Relaxed structures: Pmn21 Te2SO7(010) on Fm-3m SrSe(100)

1 cell of Te2SO7(010) on 2 of SrSe(100), with [001] along [011]; the film is strained by +0.2% and −3.9% in the plane and +1.6% along its normal. The learned potential PET-MAD placed the film on the substrate, for up to three pairs of terminations. DFT then relaxed up to 6 Å on each side of the interface, with the rest of the substrate held and the rest of the film rigid, and the same atoms of each slab alone.

The interface (42 O, 6 S, 12 Se, 12 Sr and 12 Te atoms), relaxed in r2SCAN+rVV10:
84
Lattice="4.4203 0 0 0 8.8405 0 0 0 56" pbc="T T F"
Se 0.001 0.004 7.213
Se 0.001 4.425 7.213
Sr 2.212 2.214 7.295
Sr 2.212 6.634 7.295
Sr 0.005 0.005 10.332
Sr 0.005 4.425 10.332
Se 2.211 2.214 10.358
Se 2.211 6.634 10.358
Se 0 0 13.468
Sr 2.21 2.21 13.468
Se 0 4.42 13.468
Sr 2.21 6.63 13.468
Sr 0 0 16.594
Se 2.21 2.21 16.594
Sr 0 4.42 16.594
Se 2.21 6.63 16.594
Se 4.419 0.002 19.694
Sr 2.209 2.22 19.739
Se 4.419 4.422 19.715
Sr 2.209 6.625 19.739
Sr 4.418 0.003 22.74
Sr 0.002 4.424 22.836
Se 2.209 2.191 22.874
Se 2.209 6.657 22.872
O 4.387 4.437 25.429
S 3.776 4.437 26.713
O 2.933 3.213 26.925
O 2.934 5.66 26.928
O 0.366 4.435 27.833
Te 1.834 2.692 28.752
Te 1.837 6.177 28.76
O 3.524 2.018 29.34
O 3.527 6.845 29.348
O 2.339 4.433 29.411
O 0.118 0.014 30.711
O 1.319 2.394 30.696
O 1.323 6.474 30.704
Te 4.036 1.789 31.288
Te 4.04 7.081 31.297
O 4.203 4.425 32.323
O 2.58 0.02 32.442
O 0.673 1.245 33.227
O 0.681 7.628 33.229
S 1.499 0.019 33.438
S 3.707 4.427 33.696
O 2.897 3.192 33.91
O 2.892 5.66 33.902
O 0.359 4.423 34.7
O 1.989 0.011 34.806
Te 1.822 2.636 35.822
Te 1.827 6.221 35.826
O 3.53 2.043 36.405
O 2.302 4.427 36.399
O 3.537 6.809 36.408
O 0.099 0.009 37.767
O 1.327 2.38 37.766
O 1.329 6.479 37.766
Te 4.035 1.798 38.344
Te 4.038 7.062 38.352
O 4.193 4.432 39.37
O 2.58 0.02 39.484
O 0.673 1.245 40.27
O 0.681 7.628 40.272
S 1.499 0.019 40.481
S 3.707 4.427 40.739
O 2.892 5.66 40.945
O 2.897 3.192 40.953
O 0.359 4.423 41.743
O 1.989 0.011 41.848
Te 1.829 2.647 42.886
Te 1.832 6.207 42.887
O 3.527 2.024 43.482
O 2.354 4.426 43.458
O 3.533 6.825 43.481
O 0.157 0.007 44.786
O 1.31 2.434 44.842
O 1.315 6.422 44.842
Te 4.046 1.745 45.444
Te 4.05 7.107 45.447
O 2.582 0.007 46.361
O 0.731 1.235 47.26
O 0.729 7.621 47.257
S 1.579 0.007 47.491
O 2.159 0.004 48.782

The strained slab of Pmn21 Te2SO7(010) alone (42 O, 6 S and 12 Te atoms), relaxed in r2SCAN+rVV10:
60
Lattice="4.4203 0 0 0 8.8405 0 0 0 38.4" pbc="T T F"
O 4.397 4.445 7.532
S 3.799 4.442 8.813
O 2.947 3.219 9.044
O 2.947 5.665 9.049
O 0.379 4.439 9.956
Te 1.845 2.704 10.856
Te 1.845 6.172 10.867
O 3.526 2.015 11.447
O 2.355 4.436 11.525
O 3.528 6.855 11.459
O 0.133 0.017 12.822
O 1.322 2.407 12.803
O 1.324 6.464 12.813
Te 4.045 1.793 13.394
Te 4.048 7.083 13.405
O 4.208 4.429 14.434
O 2.585 0.023 14.553
O 0.678 1.248 15.339
O 0.686 7.632 15.341
S 1.504 0.022 15.55
S 3.711 4.431 15.808
O 2.902 3.195 16.022
O 2.897 5.663 16.014
O 0.363 4.427 16.812
O 1.994 0.014 16.917
Te 1.827 2.64 17.934
Te 1.832 6.224 17.938
O 3.535 2.047 18.517
O 2.307 4.431 18.511
O 3.542 6.813 18.52
O 0.104 0.013 19.879
O 1.332 2.384 19.878
O 1.333 6.483 19.878
Te 4.04 1.801 20.456
Te 4.043 7.066 20.464
O 4.198 4.435 21.482
O 2.585 0.023 21.596
O 0.678 1.248 22.382
O 0.686 7.632 22.384
S 1.504 0.022 22.593
S 3.711 4.431 22.851
O 2.902 3.195 23.065
O 2.897 5.663 23.056
O 0.363 4.427 23.855
O 1.994 0.014 23.96
Te 1.834 2.651 24.998
Te 1.837 6.211 24.999
O 3.532 2.028 25.594
O 2.359 4.43 25.57
O 3.538 6.828 25.593
O 0.162 0.011 26.898
O 1.315 2.438 26.954
O 1.32 6.426 26.954
Te 4.051 1.749 27.556
Te 4.055 7.111 27.559
O 2.587 0.01 28.473
O 0.736 1.239 29.372
O 0.734 7.625 29.369
S 1.584 0.011 29.603
O 2.164 0.008 30.894
